Relaxed structures from a DFT study of an O dangling bond (backed by one Si) near the interface of SiO2 on the polar faces of 4H-SiC

They can include metastable forms and reference structures, such as a clean host or a free molecule. Learned potentials proposed many of the starting structures, and made any amorphous part.

A periodic cell (C182H15O126Si240, net moment 1 μB), relaxed in HSE06:
563
Lattice="10.6704 11.089 0 -11.524 11.089 0 -0.8096 0.6209 25.9901" pbc="T T T"
C 4.059 4.633 0.514
C 3.631 15.722 0.514
C 3.167 7.624 0.639
C 2.739 18.713 0.638
C 0.969 5.3 0.735
C -4.944 6.862 0.714
C 6.154 6.863 0.714
C -2.825 9.031 0.713
C 8.272 9.032 0.713
C -3.561 12.135 0.744
C 7.536 12.135 0.745
C -6.589 12.721 0.66
C 4.508 12.721 0.659
C 0.542 16.389 0.734
C 1.886 2.381 0.774
C -1.083 3.052 0.804
C -1.913 6.068 0.815
C 0.182 8.289 0.816
C -5.793 9.817 0.792
C 5.304 9.817 0.793
C -8.78 10.561 0.772
C 2.317 10.56 0.772
C -0.674 11.203 0.78
C 10.424 11.203 0.781
C 1.46 13.469 0.774
C -1.51 14.14 0.803
C -4.493 14.979 0.791
C 6.604 14.979 0.791
C -2.34 17.156 0.816
C -0.245 19.379 0.816
Si 2.751 5.851 1.182
Si -7.897 13.986 1.244
Si 3.2 13.986 1.244
Si 2.324 16.94 1.181
Si -6.223 8.086 1.342
Si 4.874 8.086 1.343
Si -4.065 10.327 1.283
Si 7.033 10.327 1.283
Si -5.789 16.218 1.304
Si 5.308 16.218 1.304
Si 0.606 3.579 1.399
Si -2.361 4.32 1.402
Si -0.227 6.584 1.447
Si -3.245 7.321 1.358
Si 1.894 8.818 1.355
Si -1.117 9.5 1.388
Si -7.064 11.043 1.373
Si 4.034 11.043 1.373
Si -10.065 11.751 1.394
Si 1.032 11.751 1.394
Si -4.928 13.265 1.363
Si 6.169 13.264 1.363
Si 0.18 14.668 1.398
Si -2.788 15.409 1.401
Si -0.654 17.673 1.447
Si -3.672 18.411 1.358
Si 1.467 19.908 1.355
Si -1.544 20.589 1.388
Si -1.892 12.454 1.511
Si 9.205 12.454 1.512
C 2.749 5.842 3.132
C 2.323 16.931 3.131
C -3.223 7.319 3.24
C -6.221 8.072 3.224
C 4.876 8.072 3.224
C 1.904 8.805 3.241
C -4.064 10.313 3.199
C 7.033 10.313 3.2
C -7.063 11.036 3.25
C 4.034 11.036 3.25
C -4.931 13.24 3.246
C 6.166 13.24 3.246
C -7.904 13.987 3.17
C 3.193 13.987 3.17
C -5.798 16.2 3.203
C 5.299 16.2 3.202
C -3.65 18.408 3.24
C 1.477 19.894 3.24
C 0.618 3.609 3.274
C -2.363 4.357 3.272
C -0.223 6.571 3.298
C -1.099 9.521 3.267
C -10.056 11.757 3.271
C 1.041 11.757 3.27
C -1.923 12.477 3.343
C 9.174 12.477 3.344
C 0.192 14.697 3.273
C -2.79 15.446 3.271
C -0.649 17.66 3.298
C -1.526 20.61 3.268
Si 2.341 4.126 3.828
Si 4.446 6.341 3.829
Si -4.507 8.572 3.84
Si 6.59 8.572 3.841
Si -6.216 14.476 3.849
Si 4.881 14.476 3.849
Si 1.914 15.214 3.827
Si 4.019 17.43 3.828
Si 0.21 1.895 3.929
Si -0.653 4.844 3.899
Si -3.662 5.595 3.859
Si 1.496 7.072 3.857
Si -1.517 7.804 3.894
Si -7.492 9.307 3.871
Si 3.605 9.307 3.872
Si 0.617 10.026 3.887
Si -2.373 10.75 3.906
Si 8.724 10.75 3.906
Si -5.354 11.518 3.868
Si 5.743 11.518 3.868
Si -8.34 12.268 3.863
Si 2.757 12.268 3.863
Si -0.217 12.984 3.929
Si -3.227 13.722 3.897
Si 7.87 13.722 3.897
Si -1.08 15.933 3.898
Si -4.088 16.684 3.859
Si 1.069 18.161 3.856
Si -1.944 18.893 3.894
Si 0.19 21.115 3.887
C 2.343 4.126 5.737
C -3.657 5.596 5.749
C 4.452 6.344 5.731
C -4.509 8.566 5.737
C 6.588 8.566 5.738
C -6.213 14.47 5.747
C 4.884 14.47 5.747
C 1.916 15.215 5.736
C -4.084 16.685 5.748
C 4.025 17.433 5.73
C 1.066 18.162 5.75
C 0.199 1.897 5.8
C -0.656 4.85 5.775
C 1.493 7.074 5.75
C -1.514 7.807 5.774
C -7.491 9.305 5.763
C 3.606 9.305 5.763
C 0.62 10.03 5.778
C -2.375 10.754 5.783
C 8.722 10.755 5.784
C -5.356 11.506 5.757
C 5.741 11.506 5.758
C -8.341 12.262 5.763
C 2.756 12.262 5.763
C -0.227 12.986 5.799
C -3.229 13.721 5.774
C 7.868 13.721 5.775
C -1.083 15.938 5.774
C -1.941 18.897 5.773
C 0.193 21.119 5.778
Si 0.64 3.629 6.383
Si -2.371 4.361 6.375
Si 2.762 5.844 6.385
Si -0.217 6.579 6.373
Si -3.235 7.328 6.364
Si -6.214 8.067 6.372
Si 4.883 8.068 6.373
Si 1.906 8.798 6.392
Si -1.088 9.531 6.401
Si -4.084 10.277 6.398
Si 7.013 10.278 6.399
Si -7.062 11.026 6.392
Si 4.035 11.027 6.393
Si -10.043 11.757 6.406
Si 1.054 11.757 6.406
Si -1.947 12.484 6.388
Si 9.15 12.484 6.388
Si -4.94 13.227 6.379
Si 6.157 13.227 6.38
Si -7.912 13.982 6.389
Si 3.185 13.982 6.389
Si 0.213 14.718 6.383
Si -2.798 15.451 6.374
Si -5.797 16.201 6.362
Si 5.301 16.201 6.362
Si 2.335 16.933 6.384
Si -0.644 17.668 6.372
Si -3.662 18.417 6.364
Si 1.48 19.887 6.391
Si -1.515 20.621 6.401
C -0.212 6.584 8.247
C -3.237 7.334 8.237
C -2.794 15.448 8.25
C -5.799 16.203 8.243
C 5.298 16.202 8.243
C -0.639 17.673 8.245
C -3.664 18.424 8.237
C 0.644 3.63 8.259
C -2.367 4.359 8.251
C 2.758 5.843 8.281
C -6.212 8.065 8.265
C 4.885 8.066 8.266
C -9.191 8.798 8.279
C 1.906 8.799 8.28
C -1.087 9.536 8.283
C -4.084 10.281 8.287
C 7.012 10.281 8.288
C -7.063 11.022 8.287
C 4.033 11.023 8.288
C -10.045 11.761 8.293
C 1.052 11.76 8.293
C -1.948 12.481 8.257
C 9.149 12.481 8.258
C -4.944 13.216 8.259
C 6.153 13.216 8.26
C -7.911 13.976 8.286
C 3.186 13.976 8.286
C 0.218 14.719 8.258
C 2.332 16.932 8.279
C -1.514 20.626 8.283
Si -1.057 3.107 8.849
Si -1.935 6.117 8.824
Si -1.484 14.196 8.848
Si -4.534 14.948 8.834
Si 6.563 14.948 8.835
Si -2.362 17.206 8.823
Si 1.052 5.348 8.912
Si -4.934 6.833 8.888
Si -7.909 7.567 8.915
Si 3.188 7.568 8.918
Si 0.198 8.303 8.902
Si -2.801 9.047 8.903
Si -5.789 9.785 8.921
Si 5.307 9.786 8.923
Si -8.766 10.524 8.916
Si 2.331 10.524 8.917
Si -11.762 11.268 8.908
Si -0.665 11.268 8.908
Si -3.65 12.008 8.915
Si 7.446 12.008 8.916
Si -6.642 12.742 8.94
Si 4.454 12.742 8.941
Si -9.614 13.492 8.925
Si 1.483 13.491 8.925
Si -7.491 15.699 8.917
Si 3.606 15.698 8.918
Si 0.626 16.437 8.91
Si -5.361 17.922 8.888
Si -0.229 19.391 8.901
Si -3.229 20.137 8.903
C -1.045 3.094 10.707
C -1.935 6.122 10.67
C -1.472 14.183 10.705
C -4.542 14.938 10.682
C 6.555 14.937 10.683
C -2.362 17.211 10.669
C 1.051 5.343 10.818
C -4.932 6.831 10.782
C -7.905 7.568 10.819
C 3.191 7.57 10.822
C 0.193 8.296 10.79
C -2.803 9.046 10.794
C -5.789 9.785 10.823
C 5.307 9.786 10.826
C -8.77 10.525 10.802
C 2.327 10.525 10.803
C -11.766 11.276 10.797
C -0.67 11.275 10.796
C -3.647 12.013 10.822
C 7.45 12.013 10.824
C -9.617 13.5 10.828
C 1.48 13.5 10.827
C -7.487 15.699 10.822
C 3.61 15.698 10.822
C 0.624 16.433 10.815
C -5.36 17.921 10.783
C -0.233 19.385 10.788
C -3.23 20.136 10.795
C -6.645 12.74 10.866
C 4.452 12.74 10.868
Si -2.366 4.355 11.089
Si -2.792 15.444 11.087
Si -5.327 5.093 11.386
Si -0.259 6.562 11.395
Si -3.216 7.3 11.384
Si -9.201 8.8 11.416
Si 1.894 8.802 11.421
Si -1.085 9.545 11.394
Si -4.078 10.281 11.436
Si 7.018 10.281 11.438
Si -10.053 11.766 11.406
Si 1.043 11.766 11.407
Si -4.919 13.255 11.447
Si 6.177 13.255 11.449
Si -5.754 16.183 11.385
Si -0.685 17.651 11.393
Si -3.643 18.389 11.384
Si -1.512 20.633 11.392
Si -1.511 1.427 11.452
Si 0.603 3.623 11.456
Si 2.763 5.845 11.453
Si -6.197 8.061 11.461
Si 4.899 8.062 11.463
Si -7.076 10.999 11.478
Si 4.019 11 11.483
Si -1.938 12.516 11.452
Si -7.924 13.992 11.498
Si 3.172 13.991 11.501
Si 0.175 14.712 11.454
Si 2.336 16.933 11.451
C -2.359 4.338 12.811
C -2.787 15.428 12.809
C -5.281 5.081 13.264
C -0.287 6.532 13.294
C -3.198 7.268 13.277
C -9.221 8.796 13.289
C 1.873 8.799 13.295
C -1.084 9.559 13.261
C -4.079 10.28 13.322
C 7.018 10.281 13.325
C -10.049 11.767 13.262
C 1.045 11.769 13.259
C -5.708 16.171 13.264
C -0.714 17.621 13.292
C -3.625 18.358 13.277
C -1.509 20.647 13.259
C -1.516 1.453 13.426
C 0.563 3.627 13.408
C 2.783 5.86 13.356
C -6.18 8.055 13.401
C 4.917 8.057 13.403
C -7.079 10.981 13.401
C 4.015 10.982 13.405
C -1.944 12.543 13.422
C -4.904 13.268 13.377
C 6.192 13.268 13.38
C 0.134 14.718 13.401
C 2.356 16.948 13.353
C -7.943 14.011 13.458
C 3.152 14.011 13.461
Si -0.906 4.793 13.84
Si -3.461 5.436 13.786
Si -1.503 7.815 13.84
Si -1.332 15.881 13.837
Si -3.887 16.525 13.785
Si -1.93 18.903 13.838
Si -2.744 2.882 13.87
Si -6.544 6.298 13.916
Si 4.554 6.299 13.917
Si 1.418 7.073 13.892
Si -10.481 10.046 13.879
Si 0.612 10.054 13.888
Si -2.37 10.777 13.925
Si 8.727 10.775 13.923
Si -3.168 13.97 13.867
Si 0.992 18.16 13.889
Si 0.223 1.873 13.989
Si 2.246 4.198 14.038
Si -4.435 8.526 13.954
Si 6.662 8.527 13.955
Si -7.543 9.214 14.029
Si 3.552 9.217 14.033
Si -5.354 11.519 13.957
Si 5.739 11.519 13.963
Si -8.364 12.237 13.958
Si 2.724 12.237 13.968
Si -0.207 12.967 13.994
Si -6.177 14.504 13.953
Si 4.918 14.504 13.957
Si 1.815 15.286 14.037
C -2.38 4.408 15.127
C -2.806 15.497 15.124
H 1.258 7.139 15.34
H 0.833 18.231 15.337
O -6.307 6.162 15.545
O 4.795 6.161 15.545
O -1.56 7.941 15.47
O -10.429 10.213 15.523
O 0.65 10.231 15.53
O -1.985 19.032 15.468
O 0.425 1.656 15.649
O -4.107 8.558 15.585
O 6.992 8.561 15.585
O -7.774 8.938 15.647
O -2.371 10.51 15.554
O 8.735 10.512 15.553
O -5.452 11.532 15.575
O 5.638 11.531 15.58
O -8.573 12.117 15.588
O 2.505 12.119 15.594
O -0.008 12.771 15.636
O -6.015 14.716 15.585
O 5.084 14.72 15.586
O 1.997 4.483 15.656
O 3.323 8.938 15.65
O 1.562 15.58 15.652
Si -2.611 9 16.118
Si -3.036 20.091 16.116
H -2.398 4.448 16.212
Si -9.997 11.631 16.212
Si 1.063 11.66 16.221
H -2.819 15.536 16.208
Si -6.339 16.002 16.509
Si 4.754 16.004 16.513
H -0.703 1.761 17.084
Si 2.401 5.137 17.09
O 2.441 6.751 17.085
Si -8.024 8.245 17.106
Si 3.069 8.249 17.11
Si -5.3 11.833 17.135
Si 5.791 11.837 17.142
Si 1.968 16.224 17.088
O 2.012 17.839 17.087
O -4.054 12.853 17.316
O 7.022 12.862 17.323
O -7.641 15.666 17.403
O 3.448 15.661 17.398
O -4.833 5.279 17.648
O -5.248 16.356 17.642
O -2.349 8.943 17.686
O 4.459 12.549 17.74
O -6.623 12.56 17.732
O -2.772 20.033 17.683
O -6.567 8.191 17.79
O 4.524 8.191 17.797
O -9.876 11.491 17.813
O 1.22 11.498 17.82
O -1.082 1.55 17.946
O -5.031 10.408 17.864
O 6.065 10.405 17.861
O -1.482 12.552 18.005
O -9.018 9.096 18.059
O 2.069 9.094 18.061
O 1.511 4.59 18.324
O 1.079 15.68 18.325
Si -2.928 13.239 18.393
Si 8.178 13.247 18.382
O -2.386 3.78 18.506
O -2.777 14.848 18.495
Si -5.524 9.068 18.637
Si 5.574 9.069 18.637
O -2.148 6.481 18.717
O -2.576 17.561 18.687
Si -2.709 7.988 18.932
Si -9.622 10.318 18.93
Si 1.476 10.325 18.929
Si -3.135 19.07 18.921
O -4.32 8.073 19.04
O -4.745 19.155 19.032
Si -6.971 13.305 19.132
Si 4.124 13.305 19.136
Si -5.225 5.036 19.241
Si -5.64 16.12 19.236
O -8.529 13.695 19.267
O 2.564 13.695 19.273
O -6.036 14.568 19.408
O 5.052 14.573 19.407
Si -2.407 5.071 19.485
Si -2.815 16.157 19.466
Si 1.888 3.71 19.645
Si 1.459 14.798 19.644
H -6.274 5.934 19.716
O 0.067 10.033 19.66
H -6.681 17.022 19.718
O -0.358 21.105 19.654
O -3.321 12.514 19.78
O 7.747 12.553 19.779
O -6.237 9.554 19.987
O 4.871 9.556 19.992
O -3.883 5.228 20.127
O -4.289 16.294 20.111
O 0.534 3.006 20.181
O -8.587 10.661 20.151
O 2.515 10.655 20.151
O 0.105 14.089 20.184
O -2.052 8.605 20.258
O -6.56 12.248 20.271
O 4.533 12.252 20.28
O -2.469 19.665 20.251
O -1.317 4.84 20.648
O -1.726 15.939 20.629
Si -7.04 10.765 20.663
Si 4.061 10.765 20.665
Si -0.999 9.684 20.82
Si -1.435 20.767 20.808
O 2.442 4.651 20.872
O 2.007 15.743 20.871
Si -0.509 3.589 21.287
O -1.836 10.974 21.332
O 9.236 10.961 21.299
Si -2.838 12.244 21.3
Si 8.248 12.246 21.276
Si -0.933 14.687 21.286
O -1.542 2.444 21.734
O -1.983 13.554 21.728
O 1.061 6.687 21.764
O 0.631 17.783 21.764
O -0.231 9 22.069
O -0.669 20.095 22.068
Si 1.662 5.235 22.174
O -6.578 10.687 22.214
O 4.519 10.684 22.218
O -4.173 12.028 22.204
O 6.925 12.025 22.205
Si 1.233 16.332 22.174
O 0.42 4.207 22.482
O -0.01 15.304 22.483
Si 0.203 7.623 22.766
Si -0.229 18.72 22.765
Si -5.474 11.528 23.065
Si 5.626 11.529 23.064
O -1.118 6.784 23.224
O -1.546 17.874 23.223
O 2.539 5.486 23.51
O 2.11 16.581 23.51
O -6.299 12.657 23.842
O 4.799 12.659 23.842
O 0.722 19.009 24.048
O -2.265 4.461 24.13
O 1.153 7.912 24.05
O -2.691 15.549 24.128
O -7.396 14.789 24.246
O 3.694 14.788 24.244
O -1.34 2.034 24.341
O -6.024 5.996 24.327
O -7.164 8.188 24.287
O -4.423 8.248 24.305
O 3.935 8.188 24.289
O -4.929 10.652 24.293
O 6.167 10.654 24.296
O -1.772 13.119 24.336
O -6.449 17.086 24.327
O -4.849 19.338 24.306
O -8.719 10.118 24.352
O 2.375 10.115 24.351
O -2.386 10.378 24.36
O -11.098 11.254 24.354
O -0.001 11.254 24.354
O -8.893 12.672 24.384
O 2.204 12.67 24.384
O -2.812 21.469 24.36
Si -1.504 5.875 24.494
Si -1.931 16.964 24.494
Si -7.842 16.261 24.619
Si 3.253 16.262 24.618
Si -5.782 7.516 24.839
Si 5.316 7.517 24.839
Si -8.659 8.564 24.779
Si 2.439 8.562 24.781
Si 7.313 9.678 24.85
Si -7.44 13.292 24.766
Si 3.657 13.291 24.764
Si -3.784 9.675 24.85
Si -9.598 11.325 24.922
Si 1.499 11.323 24.922
Si -1.466 11.63 24.91
Si 9.632 11.631 24.909
Si -2.3 3.122 25.072
Si -2.727 14.211 25.071
O -0.098 5.664 25.314
O -0.524 16.755 25.313
O -2.54 6.765 25.374
O -4.077 13.233 25.359
O 7.021 13.233 25.36
O -2.967 17.852 25.374
H 0.994 3.01 25.67
H -0.647 8.865 25.712
H -6.633 10.449 25.69
H 4.465 10.449 25.691
H 0.568 14.098 25.67
H -5.273 15.587 25.687
H 5.825 15.586 25.687
H -1.075 19.955 25.712
